Relaxed surfaces of Ni3Fe2 (Cmmm)

Miller indices refer to the conventional cell with roughly a = 3.5 Å, b = 17.7 Å, c = 3.5 Å. A slab's termination, or an adsorbate's site, needn't be the most stable one. Unless it was free, the lattice is the bulk crystal's, which may come from another functional.

A (151) slab (24 Fe and 36 Ni atoms, net moment 96.5 μB), relaxed in r2SCAN:
60
Lattice="4.9884 0 0 1.2346 10.8444 0 0 0 24.381" pbc="T T F"
Fe 5.084 2.807 7.034
Ni 1.281 0.63 7.118
Fe 3.782 0.635 7.081
Fe 1.309 5.025 7.149
Ni 4.989 7.146 7.146
Ni 1.216 9.29 7.105
Fe 3.71 9.257 7.099
Ni 2.552 2.822 7.152
Ni 3.79 4.974 7.185
Ni 2.479 7.153 7.152
Fe 2.446 1.388 9.132
Ni 4.937 1.436 9.091
Ni 1.217 3.601 9.136
Fe 1.224 7.877 9.104
Ni 3.728 7.881 9.128
Fe 2.448 10.074 9.125
Ni 4.939 10.075 9.095
Fe 3.72 3.604 9.159
Ni 2.488 5.734 9.158
Ni 4.985 5.735 9.158
Fe 6.212 10.802 11.137
Fe 1.23 2.152 11.169
Ni 3.725 2.16 11.179
Ni 2.478 4.304 11.18
Ni 4.976 4.305 11.18
Ni 1.237 6.45 11.172
Fe 3.732 6.456 11.176
Ni 2.476 8.628 11.166
Fe 4.976 8.66 11.176
Ni 3.715 10.817 11.17
Ni 1.232 0.721 13.209
Fe 3.726 0.715 13.205
Ni 2.482 2.865 13.201
Ni 4.98 2.866 13.201
Fe 1.239 5.019 13.212
Ni 3.732 5.01 13.202
Fe 2.481 7.213 13.244
Ni 4.977 7.198 13.211
Ni 1.228 9.387 13.215
Fe 3.717 9.355 13.205
Ni 2.473 1.436 15.223
Ni 4.97 1.437 15.223
Ni 1.252 3.57 15.245
Fe 3.737 3.567 15.222
Fe 5.012 5.783 15.249
Ni 2.521 5.735 15.29
Fe 1.256 7.942 15.256
Ni 3.753 7.941 15.286
Fe 2.48 10.138 15.277
Ni 4.964 10.134 15.253
Ni 2.468 0.025 17.235
Ni 4.979 0.018 17.229
Fe 1.16 2.146 17.232
Ni 3.667 2.197 17.196
Ni 4.905 4.349 17.229
Fe 2.373 4.363 17.347
Ni 1.188 6.541 17.263
Fe 3.676 6.536 17.3
Ni 2.488 8.725 17.276
Fe 4.982 8.759 17.282

A (131) slab (20 Fe and 30 Ni atoms, net moment 80.8 μB), relaxed in r2SCAN:
50
Lattice="4.9884 0 0 -1.2546 9.629 0 0 0 25.1842" pbc="T T F"
Fe 0.135 5.177 7.148
Ni 2.611 5.092 7.203
Ni 1.231 3.036 7.574
Fe 3.737 2.991 7.57
Ni 0.011 0.961 8.055
Ni 2.479 0.967 8.059
Fe 0.028 8.514 8.485
Ni 2.515 8.498 8.525
Ni 1.218 6.404 8.851
Fe 3.72 6.375 8.896
Ni -0.04 4.241 9.34
Fe 2.459 4.241 9.402
Fe 1.235 2.081 9.824
Ni 3.737 2.095 9.839
Ni -1.251 9.622 10.309
Ni 1.245 9.625 10.31
Ni -0.001 7.541 10.752
Fe 2.494 7.53 10.758
Fe 1.235 5.387 11.186
Ni 3.732 5.403 11.212
Fe 0.002 3.29 11.676
Ni 2.491 3.256 11.675
Ni 1.255 1.124 12.13
Fe 3.751 1.134 12.14
Ni 1.245 8.66 12.592
Ni 3.739 8.66 12.592
Fe -0.007 6.557 13.044
Ni 2.489 6.567 13.054
Ni 1.252 4.434 13.51
Fe 3.741 4.401 13.508
Ni 0.012 2.288 13.972
Fe 2.508 2.304 13.998
Fe 1.25 0.16 14.426
Ni 3.744 0.15 14.432
Ni 1.244 7.695 14.874
Ni 3.74 7.698 14.875
Ni 0.007 5.596 15.345
Fe 2.509 5.61 15.36
Fe 1.285 3.449 15.782
Ni 3.784 3.45 15.844
Fe 0.023 1.316 16.288
Ni 2.526 1.286 16.333
Ni -0.026 8.822 16.659
Fe 2.461 8.805 16.7
Ni 1.265 6.724 17.125
Ni 3.733 6.73 17.129
Fe 0.007 4.7 17.614
Ni 2.513 4.655 17.611
Fe 3.609 2.513 18.036
Ni 1.133 2.599 17.981

A (171) slab (24 Fe and 36 Ni atoms, net moment 97.7 μB), relaxed in r2SCAN:
60
Lattice="4.9884 0 0 -1.2646 12.447 0 0 0 24.473" pbc="T T F"
Fe 3.687 9.817 7.191
Ni 1.183 10.058 7.19
Fe -0.021 12.099 7.541
Ni 2.497 12.058 7.554
Ni 0 1.737 7.863
Ni 2.477 1.727 7.873
Fe 3.726 3.811 8.149
Ni 1.235 3.835 8.158
Fe 0.069 6.001 8.469
Ni 2.548 5.988 8.498
Fe 1.342 8.17 8.689
Ni 3.831 8.118 8.847
Fe 2.49 10.314 9.243
Ni -0.017 10.311 9.269
Ni -1.257 12.442 9.631
Ni 1.233 12.438 9.62
Fe 1.237 2.115 9.911
Ni 3.743 2.115 9.938
Ni -0.025 4.278 10.246
Fe 2.472 4.283 10.267
Fe 3.716 6.393 10.614
Ni 1.216 6.464 10.57
Fe -0.006 8.579 10.993
Ni 2.486 8.578 10.977
Ni 1.24 10.701 11.373
Ni 3.728 10.698 11.369
Ni 1.254 0.367 11.726
Fe 3.749 0.375 11.736
Fe 0.007 2.537 12.098
Ni 2.497 2.524 12.063
Fe 1.237 4.662 12.375
Ni 3.736 4.675 12.41
Ni -0.01 6.832 12.747
Fe 2.484 6.825 12.737
Ni 1.241 8.948 13.104
Ni 3.728 8.945 13.1
Fe -0.014 11.067 13.48
Ni 2.483 11.068 13.495
Ni 0.029 0.736 13.903
Fe 2.517 0.806 13.859
Ni 1.269 2.921 14.227
Fe 3.761 2.916 14.205
Ni 2.49 5.084 14.535
Fe 0.008 5.084 14.562
Ni 1.237 7.204 14.842
Ni 3.735 7.208 14.853
Ni -0.003 9.335 15.204
Fe 2.478 9.332 15.23
Ni 1.138 11.528 15.626
Fe 3.626 11.476 15.784
Fe 1.176 1.198 16.003
Ni 3.685 1.211 15.974
Ni 0.01 3.364 16.315
Fe 2.507 3.388 16.324
Ni 1.245 5.462 16.61
Ni 3.756 5.472 16.6
Fe 0.001 7.547 16.932
Ni 2.471 7.589 16.919
Ni 3.785 9.588 17.283
Fe 1.281 9.829 17.282

A (100) slab (24 Fe and 36 Ni atoms, net moment 98 μB), relaxed in r2SCAN:
60
Lattice="3.5309 0 0 0 17.7449 0 0 0 22.9495" pbc="T T F"
Fe 0 3.632 6.997
Fe 0 14.113 6.997
Ni 0 0 7.143
Ni 1.765 5.342 7.142
Fe 0 7.075 7.061
Ni 1.765 8.872 7.14
Fe 0 10.67 7.061
Ni 1.765 12.403 7.142
Ni 1.765 1.796 7.167
Ni 1.765 15.949 7.167
Ni 1.765 0 8.835
Fe 0 1.749 8.813
Ni 1.765 3.547 8.827
Fe 0 5.323 8.83
Ni 1.765 7.142 8.828
Ni 0 8.872 8.815
Ni 1.765 10.603 8.828
Fe 0 12.422 8.83
Ni 1.765 14.198 8.827
Fe 0 15.996 8.813
Ni 0 0 10.596
Ni 1.765 1.746 10.595
Fe 0 3.566 10.6
Ni 1.765 5.346 10.595
Fe 0 7.14 10.587
Ni 1.765 8.872 10.603
Fe 0 10.605 10.587
Ni 1.765 12.399 10.595
Fe 0 14.179 10.6
Ni 1.765 15.999 10.595
Ni 1.765 0 12.346
Fe 0 5.306 12.35
Fe 0 12.439 12.35
Fe 0 1.733 12.362
Ni 1.765 3.527 12.355
Ni 1.765 7.126 12.354
Ni 0 8.872 12.353
Ni 1.765 10.619 12.354
Ni 1.765 14.218 12.355
Fe 0 16.012 12.362
Ni 0 0 14.135
Ni 1.765 1.73 14.121
Fe 0 3.549 14.12
Ni 1.765 5.325 14.123
Fe 0 7.124 14.136
Ni 1.765 8.872 14.114
Fe 0 10.621 14.136
Ni 1.765 12.419 14.123
Fe 0 14.196 14.12
Ni 1.765 16.015 14.121
Ni 1.765 0 15.809
Ni 1.765 3.53 15.807
Ni 1.765 7.076 15.783
Ni 0 8.872 15.807
Ni 1.765 10.669 15.783
Ni 1.765 14.215 15.807
Fe 0 1.797 15.889
Fe 0 15.947 15.889
Fe 0 5.24 15.953
Fe 0 12.505 15.953

A (191) slab (28 Fe and 42 Ni atoms, net moment 113.8 μB), relaxed in r2SCAN:
70
Lattice="4.9884 0 0 1.2246 14.3072 0 0 0 25.3281" pbc="T T F"
Fe 2.373 5.229 7.197
Ni 4.874 5.459 7.198
Ni 1.169 7.43 7.755
Fe 3.627 7.44 7.751
Ni 1.231 1.356 8.127
Ni 3.73 1.362 8.139
Fe 5.043 9.519 8.289
Ni 2.502 9.534 8.392
Fe 4.967 3.402 8.546
Ni 2.483 3.362 8.627
Fe 1.313 11.647 9.005
Ni 3.803 11.561 9.013
Fe 1.19 5.491 9.277
Ni 3.673 5.48 9.284
Ni 2.508 13.66 9.537
Ni 5.004 13.66 9.526
Fe 2.417 7.57 9.894
Ni 4.904 7.615 9.881
Fe 2.492 1.407 10.176
Ni 4.997 1.441 10.158
Ni 1.198 9.688 10.507
Fe 3.703 9.687 10.532
Ni 1.221 3.535 10.8
Fe 3.728 3.544 10.815
Ni 2.494 11.732 11.123
Ni 4.988 11.737 11.124
Fe 4.937 5.62 11.434
Ni 2.447 5.628 11.462
Fe 1.248 13.795 11.65
Ni 3.739 13.793 11.698
Fe 1.2 7.719 12.058
Ni 3.695 7.72 12.078
Ni 3.741 1.579 12.336
Fe 1.243 1.599 12.362
Ni 2.469 9.783 12.664
Ni 4.963 9.783 12.664
Fe 2.471 3.661 12.966
Ni 4.961 3.68 12.992
Ni 1.244 11.847 13.25
Fe 3.739 11.848 13.27
Ni 1.199 5.774 13.631
Fe 3.691 5.772 13.678
Ni 2.492 13.939 13.866
Fe 4.99 13.947 13.894
Ni 2.444 7.835 14.205
Ni 4.939 7.83 14.205
Ni 2.493 1.725 14.528
Fe 4.974 1.716 14.513
Fe 1.236 9.88 14.796
Ni 3.74 9.879 14.821
Ni 3.705 3.819 15.17
Fe 1.222 3.852 15.152
Fe 2.521 11.997 15.434
Ni 5.023 11.952 15.447
Ni 2.431 5.907 15.791
Ni 4.923 5.907 15.802
Ni 1.266 14.086 16.044
Fe 3.748 14.076 16.051
Fe 3.626 7.92 16.323
Ni 1.136 8.006 16.315
Ni 1.231 1.897 16.701
Fe 3.736 1.858 16.782
Ni 2.436 10.033 16.936
Fe 4.884 10.048 17.039
Ni 2.482 3.903 17.201
Ni 4.973 3.898 17.189
Fe 1.311 12.127 17.577
Ni 3.769 12.137 17.573
Fe 1.341 0.031 18.131
Ni 5.053 14.108 18.13

A (010) slab (8 Fe and 12 Ni atoms, net moment 32.1 μB), relaxed in r2SCAN with the first 8 atoms held:
20
Lattice="3.5238 0 0 0 3.5309 0 0 0 30.1017" pbc="T T F"
Fe 1.762 0 12.384
Ni 0 1.765 12.352
Fe 0 0 14.128
Ni 1.762 1.765 14.159
Fe 1.762 0 15.942
Ni 0 1.765 15.95
Ni 0 0 17.692
Ni 1.762 1.765 17.692
Fe 0 0 7.058
Ni 1.762 1.765 7.157
Ni 1.762 0 8.817
Ni 0 1.765 8.817
Fe 0 0 10.569
Ni 1.762 1.765 10.569
Fe 1.762 0 19.441
Ni 0 1.765 19.43
Fe 0 0 21.25
Ni 1.762 1.765 21.224
Ni 0 1.765 22.942
Fe 1.762 0 23.053

A (001) slab (12 Fe and 18 Ni atoms, net moment 48.4 μB), relaxed in r2SCAN with the first 10 atoms held:
30
Lattice="3.5238 0 0 -1.7619 8.8724 0 0 0 22.9672" pbc="T T F"
Ni 0 0 10.601
Fe 1.762 1.75 10.601
Fe 0 3.564 10.601
Fe 1.762 5.308 10.601
Fe 0 7.123 10.601
Ni 1.762 0 12.366
Ni 0 1.742 12.366
Ni 1.762 3.533 12.366
Ni 0 5.34 12.366
Ni 1.762 7.131 12.366
Fe 1.762 1.693 7.091
Fe 0 3.546 7.057
Fe 1.762 5.326 7.057
Fe 0 7.179 7.091
Ni 0 0 7.184
Ni 0 1.767 8.84
Ni 1.762 3.539 8.812
Ni 0 5.334 8.812
Ni 1.762 7.106 8.84
Ni 1.762 0 8.861
Ni 0 0 14.123
Fe 0 3.567 14.141
Fe 1.762 5.305 14.141
Fe 1.762 1.742 14.152
Fe 0 7.13 14.152
Ni 1.762 0 15.815
Ni 0 1.76 15.805
Ni 1.762 3.537 15.832
Ni 0 5.335 15.832
Ni 1.762 7.113 15.805

A (191) slab (28 Fe and 42 Ni atoms, net moment 113.8 μB), relaxed in r2SCAN:
70
Lattice="4.9884 0 0 1.2246 14.3072 0 0 0 24.6187" pbc="T T F"
Fe 1.202 7.662 7.229
Ni 3.706 7.789 7.208
Fe 1.214 1.464 7.433
Ni 3.714 1.693 7.441
Ni 4.969 9.764 7.75
Ni 2.436 9.76 7.757
Fe 2.482 3.663 7.972
Ni 4.988 3.664 8.029
Ni 1.201 11.813 8.294
Fe 3.693 11.789 8.281
Fe 3.806 5.787 8.524
Ni 1.3 5.72 8.637
Fe 5.017 13.951 8.78
Ni 2.528 13.888 8.855
Ni 2.482 7.795 9.267
Ni 4.99 7.799 9.267
Ni 2.466 1.719 9.527
Fe 4.977 1.702 9.505
Fe 1.22 9.884 9.827
Ni 3.72 9.878 9.849
Ni 3.707 3.825 10.149
Fe 1.221 3.805 10.191
Ni 4.953 11.996 10.412
Fe 2.461 11.979 10.457
Ni 2.494 5.869 10.771
Ni 4.974 5.864 10.77
Ni 1.211 14.077 11.036
Fe 3.711 14.057 11.032
Ni 1.229 7.925 11.398
Fe 3.724 7.931 11.413
Ni 1.23 1.857 11.704
Fe 3.723 1.857 11.703
Ni 2.47 10.016 12.01
Fe 4.97 10.04 12.026
Ni 2.484 3.913 12.309
Ni 4.978 3.913 12.309
Fe 1.224 12.094 12.593
Ni 3.723 12.118 12.609
Fe 1.246 5.969 12.916
Ni 3.738 5.97 12.915
Fe 2.469 14.203 13.205
Ni 4.964 14.209 13.22
Fe 2.482 8.077 13.587
Ni 4.982 8.057 13.582
Ni 2.474 1.957 13.847
Ni 4.982 1.963 13.849
Ni 1.24 10.138 14.206
Fe 3.732 10.155 14.162
Fe 3.748 4.022 14.427
Ni 1.261 4.002 14.47
Ni 2.473 12.256 14.77
Fe 4.973 12.25 14.792
Ni 2.502 6.108 15.092
Fe 4.979 6.124 15.113
Ni 2.486 0.031 15.352
Ni 4.967 0.028 15.351
Fe 1.176 8.183 15.839
Ni 3.665 8.246 15.764
Ni 3.668 2.106 15.982
Fe 1.162 2.04 16.094
Fe 2.5 10.345 16.337
Ni 4.992 10.321 16.324
Fe 2.487 4.163 16.647
Ni 4.969 4.163 16.59
Ni 1.225 12.37 16.869
Ni 3.757 12.374 16.862
Ni 1.255 6.133 17.177
Fe 3.754 6.363 17.185
Ni 1.262 0.038 17.41
Fe 3.766 0.165 17.39

A (150) slab (20 Fe and 30 Ni atoms, net moment 81.9 μB), relaxed in r2SCAN with the first 20 atoms held:
50
Lattice="3.5309 0 0 0 12.5031 0 0 0 25.4333" pbc="T T F"
Ni 1.765 1.236 10.815
Ni 1.765 3.748 10.827
Ni 1.765 6.272 10.85
Ni 1.765 11.262 10.838
Ni 1.765 8.784 10.862
Fe 0 0 12.071
Fe 0 2.529 12.099
Fe 0 5.008 12.078
Fe 0 7.537 12.106
Ni 0 10.02 12.089
Ni 1.765 1.265 13.328
Ni 1.765 8.779 13.339
Ni 1.765 11.256 13.316
Ni 1.765 3.789 13.35
Ni 1.765 6.302 13.362
Fe 0 0.046 14.6
Fe 0 2.526 14.579
Fe 0 5.055 14.607
Ni 0 7.537 14.589
Fe 0 10.02 14.572
Fe 0 0.068 7.209
Ni 0 2.475 7.236
Fe 0 4.94 7.2
Fe 0 7.473 7.164
Fe 0 9.976 7.223
Ni 1.765 1.242 8.312
Ni 1.765 3.71 8.302
Ni 1.765 6.23 8.275
Ni 1.765 8.75 8.301
Ni 1.765 11.288 8.278
Fe 0 2.479 9.603
Fe 0 5.019 9.581
Fe 0 7.501 9.565
Fe 0 10.015 9.605
Ni 0 12.5 9.584
Ni 1.765 1.298 15.843
Ni 1.765 3.811 15.845
Ni 1.765 6.302 15.825
Ni 1.765 8.787 15.818
Ni 1.765 11.285 15.842
Fe 0 2.609 17.145
Ni 0 5.059 17.092
Fe 0 7.51 17.113
Fe 0 0.051 17.157
Fe 0 10.058 17.185
Ni 1.765 3.822 18.233
Ni 1.765 6.32 18.217
Ni 1.765 1.323 18.255
Ni 1.765 8.79 18.252
Ni 1.765 11.314 18.283

A (241) slab (28 Fe and 42 Ni atoms, net moment 114.4 μB), relaxed in r2SCAN with the first 26 atoms held:
70
Lattice="7.8921 0 0 -2.3727 9.416 0 0 0 24.3905" pbc="T T F"
Ni 2.366 0.264 10.344
Fe 0.787 2.176 10.5
Ni -0.793 4.121 10.646
Fe 5.519 6.058 10.794
Ni 3.94 8.039 10.927
Ni 4.733 0.528 11.086
Ni 3.153 2.433 11.246
Fe 1.573 4.414 11.378
Ni -0.006 6.351 11.527
Fe -1.586 8.295 11.672
Ni 7.099 0.792 11.829
Fe 5.519 2.704 11.986
Ni 3.94 4.649 12.132
Fe 2.36 6.586 12.28
Ni 0.78 8.567 12.412
Ni 1.573 1.056 12.572
Ni -0.006 2.961 12.731
Fe 6.306 4.942 12.864
Ni 4.726 6.879 13.012
Fe 3.147 8.823 13.158
Ni 3.94 1.32 13.315
Fe 2.36 3.232 13.472
Ni 0.78 5.176 13.617
Fe -0.799 7.114 13.765
Ni 5.513 9.095 13.898
Ni 6.306 1.584 14.057
Ni 1.582 4.792 7.185
Fe -0.054 6.687 7.348
Ni -1.514 8.69 7.493
Fe 7.029 1.058 7.629
Ni 5.557 3.075 7.784
Fe 3.901 4.958 7.873
Ni 2.371 6.968 8.005
Ni 0.789 8.866 8.183
Ni 1.515 1.424 8.327
Fe -0.027 3.404 8.356
Ni 6.255 5.309 8.525
Fe 4.748 7.3 8.6
Fe 3.936 1.653 8.937
Ni 3.12 9.14 8.866
Ni 2.368 3.577 9.13
Fe 0.769 5.548 9.3
Ni -0.821 7.496 9.465
Ni 7.873 0.003 9.614
Ni 6.314 1.897 9.761
Fe 4.725 3.866 9.919
Ni 3.17 5.82 10.032
Fe 1.568 7.761 10.192
Ni 4.724 3.5 14.203
Fe 3.154 5.468 14.342
Ni 1.548 7.404 14.514
Fe 0 9.369 14.626
Ni 0.789 1.861 14.774
Fe -0.806 3.76 14.936
Ni 5.519 5.733 15.094
Fe 3.915 7.675 15.312
Ni 4.738 0.205 15.4
Ni 3.153 2.124 15.54
Ni 1.583 4.039 15.697
Fe -0.01 5.969 15.946
Ni -1.548 7.945 16.016
Fe 7.126 0.476 16.125
Ni 5.506 2.37 16.231
Fe 3.922 4.264 16.381
Ni 2.402 6.229 16.531
Ni 1.559 0.715 16.727
Fe 0.942 8.195 16.676
Ni -0.034 2.627 16.887
Ni 6.249 4.499 17.063
Fe 4.87 6.517 17.223

A (111) slab (20 Fe and 30 Ni atoms, net moment 81.6 μB), relaxed in r2SCAN:
50
Lattice="4.9884 0 0 1.2446 8.9596 0 0 0 26.0048" pbc="T T F"
Ni 1.296 2.243 7.233
Fe 3.79 2.225 7.169
Fe 3.898 5.825 7.625
Ni 1.39 5.824 7.719
Ni 4.993 0.349 8.087
Ni 2.499 0.35 8.088
Fe 2.496 3.873 8.534
Ni 4.962 3.884 8.474
Ni 4.978 7.418 9.029
Fe 2.491 7.459 9.053
Fe 1.248 1.867 9.547
Ni 3.751 1.902 9.529
Ni 3.719 5.472 10.006
Fe 1.226 5.431 10.059
Ni 3.746 8.958 10.555
Ni 6.229 8.953 10.56
Ni 2.487 3.5 11.014
Fe 4.978 3.529 11.006
Ni 2.49 7.053 11.527
Fe 4.981 7.054 11.52
Ni 1.25 1.56 12.015
Fe 3.745 1.575 12.02
Ni 1.244 5.106 12.512
Fe 3.743 5.08 12.496
Ni 1.25 8.612 13.002
Ni 3.744 8.612 13.002
Fe 2.5 3.186 13.509
Ni 4.999 3.159 13.493
Fe 2.498 6.69 13.985
Ni 4.993 6.706 13.99
Fe 1.262 1.211 14.485
Ni 3.753 1.212 14.478
Fe 1.265 4.736 14.999
Ni 3.756 4.765 14.991
Ni 1.258 8.272 15.445
Ni 3.741 8.267 15.449
Fe 5.017 2.835 15.946
Ni 2.524 2.793 15.999
Ni 2.492 6.364 16.476
Fe 4.995 6.398 16.457
Ni 1.265 0.848 16.976
Fe 3.752 0.806 16.952
Ni 1.281 4.381 17.531
Fe 3.747 4.392 17.471
Ni 1.25 7.916 17.918
Ni 3.744 7.915 17.916
Ni 4.853 2.441 18.285
Fe 2.345 2.44 18.38
Fe 2.453 6.04 18.835
Ni 4.947 6.022 18.771

A (041) slab (16 Fe and 24 Ni atoms, net moment 66 μB), relaxed in r2SCAN with the first 16 atoms held:
40
Lattice="3.5238 0 0 -1.7619 11.3397 0 0 0 24.8987" pbc="T T F"
Ni 1.762 6.062 10.395
Fe 1.762 8.551 10.671
Ni 1.762 11.076 10.917
Ni 0 2.199 11.214
Ni 0 4.661 11.511
Fe 0 7.186 11.757
Ni 0 9.675 12.033
Fe 1.762 0.83 12.303
Ni 1.762 3.298 12.595
Fe 1.762 5.767 12.887
Ni 1.762 8.261 13.158
Fe 1.762 10.75 13.433
Ni 0 1.936 13.68
Ni 0 4.398 13.977
Ni 0 6.86 14.273
Fe 0 9.385 14.52
Ni 0 10.24 7.219
Fe 1.762 1.376 7.476
Ni 1.762 3.9 7.772
Fe 1.762 6.464 7.954
Ni 1.762 8.909 8.217
Ni 0 0.031 8.418
Ni 0 2.472 8.715
Fe 0 5.001 8.977
Ni 0 7.468 9.218
Fe 0 9.965 9.558
Ni 1.762 1.105 9.832
Fe 1.762 3.561 10.142
Ni 1.762 0.54 14.818
Fe 1.762 3.037 15.051
Ni 1.762 5.494 15.35
Fe 1.762 7.941 15.718
Ni 1.762 10.471 15.981
Fe 0 1.607 16.222
Ni 0 4.139 16.482
Ni 0 6.567 16.697
Ni 0 9.036 16.926
Fe 1.762 0.169 17.238
Ni 1.762 2.727 17.421
Fe 1.762 5.271 17.689

A (241) slab (28 Fe and 42 Ni atoms, net moment 114.4 μB), relaxed in r2SCAN with the first 26 atoms held:
70
Lattice="7.8921 0 0 -2.3727 9.416 0 0 0 24.393" pbc="T T F"
Fe 0.787 2.176 10.355
Ni -0.793 4.121 10.5
Fe 5.519 6.058 10.649
Ni 3.94 8.039 10.781
Ni 4.733 0.528 10.941
Ni 3.153 2.433 11.1
Fe 1.573 4.414 11.233
Ni -0.006 6.351 11.381
Fe -1.586 8.295 11.527
Ni 7.099 0.792 11.683
Fe 5.519 2.704 11.84
Ni 3.94 4.649 11.986
Fe 2.36 6.586 12.134
Ni 0.78 8.567 12.267
Ni 1.573 1.056 12.426
Ni -0.006 2.961 12.586
Fe 6.306 4.942 12.718
Ni 4.726 6.879 12.866
Fe 3.147 8.823 13.012
Ni 3.94 1.32 13.169
Fe 2.36 3.232 13.326
Ni 0.78 5.176 13.472
Fe -0.799 7.114 13.62
Ni 5.513 9.095 13.752
Ni 6.306 1.584 13.912
Ni 4.726 3.489 14.071
Fe -0.11 6.732 7.199
Ni -1.536 8.711 7.362
Fe 7.017 1.088 7.495
Ni 5.55 3.098 7.64
Fe 3.827 4.963 7.769
Ni 2.353 6.984 7.897
Ni 0.785 8.862 8.042
Ni 1.529 1.408 8.202
Fe -0.02 3.398 8.228
Ni 6.272 5.294 8.379
Fe 4.759 7.28 8.469
Ni 3.127 9.14 8.723
Fe 3.939 1.654 8.781
Ni 2.355 3.571 9.004
Fe 0.808 5.523 9.098
Ni -0.805 7.482 9.317
Ni 5.501 9.413 9.476
Ni 6.308 1.901 9.618
Fe 4.718 3.873 9.764
Ni 3.16 5.819 9.896
Fe 1.564 7.764 10.062
Ni 2.376 0.275 10.21
Fe 3.148 5.461 14.205
Ni 1.538 7.401 14.374
Fe 0.002 9.374 14.476
Ni 0.785 1.861 14.633
Fe -0.809 3.756 14.801
Ni 5.533 5.72 14.948
Fe 3.953 7.658 15.087
Ni 4.709 0.215 15.27
Ni 3.147 2.132 15.397
Ni 1.584 4.042 15.556
Fe -0.003 5.94 15.81
Ni -1.535 7.937 15.868
Fe 7.129 0.484 15.998
Ni 5.505 2.363 16.109
Fe 3.912 4.269 16.243
Ni 2.403 6.26 16.411
Ni 1.561 0.722 16.587
Fe 0.846 8.189 16.573
Ni -0.034 2.641 16.756
Ni 6.225 4.515 16.936
Fe 4.807 6.572 17.064
Ni 3.181 8.427 17.197
